Relaxed point defects in Nd3S2Br5 (Pnma)

Each is one defect in a periodic cell, named by the atoms that it adds and removes. Nearby atoms may have rearranged, and its site needn't be the most stable one. Unless it was free, the lattice is the bulk crystal's, which may come from another functional.

One interstitial H atom (Br40HNd24S16, charge +1), loosely relaxed in r2SCAN+rVV10:
81
Lattice="-7.2172 0 6.8323 -7.2172 0 -6.8323 0 -22.4695 0" pbc="T T T"
Br -7.037 -8.618 -5.87
Br -7.07 -2.736 -5.813
S -8.397 -18.562 -4.74
S -8.379 -15.141 -4.685
Br -8.511 -22.024 -4.524
Br -8.494 -11.7 -4.538
Br -8.407 -5.722 -4.351
Nd -6.312 -20.176 -3.755
Nd -6.161 -13.376 -3.848
H -8.454 -15.125 -3.318
Nd -8.052 -8.877 -3.092
Nd -11.132 -5.629 -3.059
Nd -3.916 -5.634 -3.061
Nd -8.057 -2.315 -3.052
Br -5.936 -16.954 -2.498
Br -10.936 -13.902 -2.455
Br -10.993 -19.761 -2.389
Br -3.689 -19.804 -2.399
Br -3.69 -13.963 -2.384
Br -5.83 -10.751 -2.329
Br -5.883 -0.442 -2.281
S -5.984 -7.322 -2.092
S -5.986 -3.927 -2.115
S -2.37 -7.351 -1.354
S -9.59 -3.918 -1.352
S -9.579 -7.312 -1.35
S -2.372 -3.951 -1.336
Br -9.535 -0.456 -1.153
Br -7.281 -13.938 -1.118
Br -9.432 -10.785 -1.132
Br -2.339 -10.8 -1.108
Br -2.233 -0.474 -1.123
Br -7.371 -19.814 -1.013
Br -9.594 -16.817 -0.971
Br -2.354 -16.84 -0.828
Nd -11.636 -8.906 -0.417
Nd -7.515 -5.607 -0.391
Nd -11.678 -2.359 -0.362
Nd -4.429 -2.335 -0.404
Nd -4.464 -8.864 -0.331
Nd -9.88 -13.58 0.303
Nd -9.943 -20.241 0.381
Nd -2.693 -20.211 0.361
Nd -14 -16.947 0.381
Nd -6.879 -16.913 0.359
Nd -2.854 -13.442 0.389
Br -4.784 -5.706 0.886
Br -12.004 -5.64 0.88
Br -7.092 -8.565 1.011
Br -7.03 -2.706 0.985
Br -4.868 -22.071 1.12
Br -12.159 -22.042 1.11
Br -12.029 -11.669 1.053
Br -5.045 -11.703 1.104
S -11.972 -18.582 1.34
S -4.827 -18.635 1.306
S -11.977 -15.157 1.345
S -4.819 -15.174 1.335
S -8.395 -15.184 2.043
S -8.396 -18.597 2.084
Br -8.53 -22.089 2.278
Br -8.553 -11.746 2.329
Br -10.655 -8.554 2.372
Br -3.479 -8.641 2.443
Br -10.683 -2.693 2.409
Br -3.427 -2.746 2.365
Br -8.404 -5.599 2.493
Nd -6.35 -20.269 3.02
Nd -3.37 -16.986 3
Nd -10.431 -16.889 3.063
Nd -6.375 -13.605 3.123
Nd -8.068 -8.957 3.773
Nd -8.059 -2.386 3.757
Br -6.031 -16.77 4.326
Br -5.889 -0.484 4.536
Br -5.922 -10.847 4.568
S -5.992 -7.346 4.701
S -5.98 -3.942 4.736
Br -7.314 -19.758 5.797
Br -7.393 -13.933 5.976
Nd -7.512 -5.656 6.433

One interstitial H atom (Br40HNd24S16, charge -1), loosely relaxed in r2SCAN+rVV10:
81
Lattice="-7.2172 0 6.8323 -7.2172 0 -6.8323 0 -22.4695 0" pbc="T T T"
Br -7.09 -8.593 -5.825
Br -7.051 -2.746 -5.788
S -8.415 -18.603 -4.846
S -8.428 -15.209 -4.772
Br -8.52 -11.714 -4.557
Br -8.55 -22.056 -4.476
Br -8.447 -5.663 -4.324
Nd -6.296 -20.209 -3.946
Nd -6.357 -13.613 -3.793
Nd -8.1 -8.954 -3.063
Nd -3.96 -5.666 -3.029
Nd -11.171 -5.632 -3.016
Nd -8.066 -2.326 -3.031
Br -5.985 -16.601 -2.541
Br -10.918 -13.799 -2.497
Br -3.7 -13.801 -2.486
Br -11.06 -19.742 -2.363
Br -5.887 -10.786 -2.354
Br -3.841 -19.696 -2.348
Br -5.849 -0.474 -2.314
S -6.029 -7.354 -2.075
S -6.034 -3.957 -2.067
Br -7.473 -19.465 -1.395
S -2.419 -7.36 -1.32
S -9.63 -7.348 -1.333
S -2.433 -3.974 -1.3
S -9.623 -3.936 -1.31
Br -9.485 -10.769 -1.106
Br -2.257 -10.798 -1.106
Br -9.41 -0.49 -1.069
Br -2.384 -16.705 -0.959
Br -9.619 -16.638 -0.958
Br -7.312 -13.794 -0.989
Br -2.262 -0.573 -0.904
Nd -11.701 -8.95 -0.363
Nd -4.477 -8.995 -0.391
Nd -7.566 -5.654 -0.366
Nd -11.693 -2.305 -0.382
Nd -4.511 -2.38 -0.315
Nd -14.077 -16.899 0.333
Nd -9.96 -13.576 0.295
Nd -2.735 -13.631 0.323
Nd -9.658 -20.271 0.431
Nd -2.773 -20.226 0.365
Nd -6.904 -16.839 0.351
H -7.575 -20.687 0.95
Br -12.05 -5.721 0.91
Br -4.845 -5.589 0.931
Br -12.12 -22.056 1.005
Br -7.058 -8.568 1.017
Br -4.917 -22.145 1.108
Br -12.126 -11.692 1.095
Br -4.892 -11.713 1.097
Br -7.12 -2.692 1.067
S -11.972 -18.582 1.272
S -4.863 -18.619 1.258
S -4.813 -15.188 1.31
S -12.046 -15.14 1.262
S -8.446 -18.447 2.14
S -8.431 -15.122 2.051
Br -8.501 -11.681 2.275
Br -10.695 -8.597 2.415
Br -3.48 -8.56 2.38
Br -10.723 -2.808 2.398
Br -8.444 -5.684 2.521
Br -3.466 -2.72 2.455
Br -8.934 -22.15 2.701
Nd -6.528 -20.317 2.842
Nd -3.293 -16.956 2.997
Nd -10.524 -16.818 2.989
Nd -6.341 -13.593 3.051
Nd -8.09 -8.958 3.779
Nd -8.139 -2.345 3.84
Br -5.988 -16.688 4.305
Br -5.866 -10.773 4.491
Br -5.92 -0.496 4.517
S -6.022 -7.346 4.744
S -6.026 -3.944 4.771
Br -7.457 -19.758 5.694
Br -7.326 -13.825 5.832
Nd -7.555 -5.662 6.458

One interstitial H atom (Br40HNd24S16, atomic moments summing to 0.5 μB), loosely relaxed in r2SCAN+rVV10:
81
Lattice="-7.2172 0 6.8323 -7.2172 0 -6.8323 0 -22.4695 0" pbc="T T T"
Nd -6.886 -16.854 -6.449
Br -7.145 -8.595 -5.961
Br -7.067 -2.699 -5.767
S -8.416 -18.555 -4.735
S -8.414 -15.149 -4.745
Br -8.563 -11.691 -4.56
Br -8.516 -22.016 -4.503
Br -8.42 -5.697 -4.311
Nd -6.338 -20.149 -3.765
Nd -6.355 -13.529 -3.795
H -6.164 -8.074 -3.398
Nd -8.156 -8.9 -3.127
Nd -11.161 -5.587 -3.026
Nd -3.873 -5.554 -3.04
Nd -8.06 -2.28 -2.995
Br -5.996 -16.839 -2.503
Br -10.947 -19.782 -2.396
Br -3.737 -19.762 -2.379
Br -10.971 -13.922 -2.413
Br -3.745 -13.892 -2.432
Br -5.921 -10.771 -2.319
Br -5.873 -0.438 -2.249
S -5.923 -7.307 -2.096
S -6 -3.916 -2.083
S -9.649 -7.311 -1.325
S -2.407 -7.314 -1.338
S -9.606 -3.9 -1.309
S -2.368 -3.891 -1.308
Br -2.258 -10.807 -1.175
Br -9.52 -10.789 -1.144
Br -9.507 -0.432 -1.079
Br -2.303 -0.446 -1.076
Br -7.356 -19.777 -1.002
Br -7.357 -13.903 -1.023
Br -9.614 -16.839 -0.903
Br -2.395 -16.8 -0.905
Nd -4.433 -9.001 -0.4
Nd -11.71 -8.932 -0.403
Nd -7.55 -5.642 -0.398
Nd -11.686 -2.313 -0.343
Nd -4.477 -2.346 -0.316
Nd -2.73 -13.577 0.341
Nd -9.957 -20.152 0.385
Nd -2.747 -20.172 0.398
Nd -6.889 -16.842 0.382
Nd -9.964 -13.536 0.356
Br -7.049 -8.532 0.95
Br -12.045 -5.605 0.923
Br -4.821 -5.512 0.932
Br -7.098 -2.656 1.036
Br -12.155 -11.682 1.092
Br -4.91 -11.697 1.073
Br -12.129 -22.023 1.157
Br -4.925 -22.024 1.162
S -12.029 -18.553 1.339
S -4.81 -18.548 1.328
S -12.035 -15.142 1.325
S -4.816 -15.144 1.329
S -8.42 -18.542 2.094
S -8.419 -15.132 2.086
Br -8.531 -21.996 2.341
Br -8.52 -11.654 2.252
Br -10.696 -8.545 2.377
Br -3.541 -8.537 2.379
Br -10.658 -2.681 2.426
Br -3.434 -2.663 2.448
Br -8.407 -5.65 2.491
Nd -10.489 -16.834 3.036
Nd -3.27 -16.847 3.038
Nd -6.351 -13.524 3.029
Nd -6.34 -20.127 3.068
Nd -8.083 -8.879 3.746
Nd -8.063 -2.263 3.818
Br -5.997 -16.878 4.327
Br -5.902 -10.77 4.48
Br -5.887 -0.419 4.58
S -6.012 -7.293 4.718
S -6.012 -3.893 4.765
Br -7.37 -19.78 5.834
Br -7.335 -13.913 5.802
Nd -7.539 -5.631 6.457
